Computed properties of Na2SrSe2 (P-3m1)

This crystal was built from Li2SrSe2 (P-3m1; itself a constructed crystal) by replacing Li by Na.

Method
VASP relaxed the cell in PBEsol, with PBE PAW potentials (Na_pv, Se, Sr_sv), a 520 eV cutoff, Gaussian smearing of 0.02 eV. A copy was also relaxed with the hybrid HSE06 (VASP), the machine-learned potential MACE-MPA-0+D3(BJ) and r2SCAN (GPAW).

Computing times, on virtual CPUs of a shared Intel Xeon server
Method | k-points | One run
PBEsol (VASP) | 6×6×3 | not given
r2SCAN (GPAW) | 6×6×3 | 77 s on 2 CPUs
HSE03 (VASP) | 5×5×3 | not given
HSE06 (VASP) | 5×5×3 | not given
RPA@r2SCAN (VASP) | n/a | not given
MACE-MPA-0+D3(BJ) | n/a | under 1 s on 1 CPU
One run is the wall time to compute the 5-atom cell from scratch, at fixed geometry with those k-points, plus any analysis of its bands, orbitals and charges, which differs between methods. Semilocal runs correct the energies, forces and stresses of HSE03 (VASP) and HSE06 (VASP) for a coarse k-mesh, and a single run's time leaves them out. The RPA's time for a cell covers about twenty starts of its program, on the primitive cell and several k-meshes, which count as one run.

The HSE06 k-mesh is coarse, which can put its gap about 0.05 eV off.

Structure
The crystal is trigonal (P-3m1). Its primitive cell in JSON:
{"lattice_angstrom": [[4.5906, 0.0, 0.0], [-2.2953, 3.9756, 0.0], [0.0, 0.0, 7.4674]], "species": ["Na", "Na", "Se", "Se", "Sr"], "fractional": [[0.3333, 0.6667, 0.3712], [0.6667, 0.3333, 0.6288], [0.3333, 0.6667, 0.771], [0.6667, 0.3333, 0.229], [0.0, 0.0, 0.0]]}

Sr has 6 Se at 3.15 Å.

Properties
Property | PBEsol | HSE06 | MACE-MPA-0+D3(BJ) | r2SCAN
Band gap (eV) | 2.31 | 3.32 | n/a | 3.02
Formation energy (eV/atom) | −1.432 | −1.596 | −1.513 | −1.687
Volume per atom (Å³) | 27.26 | 27.84 | 26.99 | 27.81
Mean static permittivity | 9.3 | n/a | n/a | n/a
Bulk modulus (GPa) | 33 | n/a | 36 | 34
Harmonic-mean electron mass (m_e) | 0.214 | 0.236 | n/a | 0.247

In PBEsol the gap is nearly direct; the valence edge is mainly Se p; the conduction edge is mainly Se s and Na s.

Stability
At 0 K, PBEsol finds no imaginary vibration at the zone centre. The RPA's numerical error is about 5 meV per atom in a crystal with a clear gap and 15 in one without, or at times three times that, so it doesn't resolve smaller differences. In RPA@r2SCAN (VASP), at the PBEsol geometry and so with some strain energy, this crystal's formation energy from the elements is −1.709 eV/atom.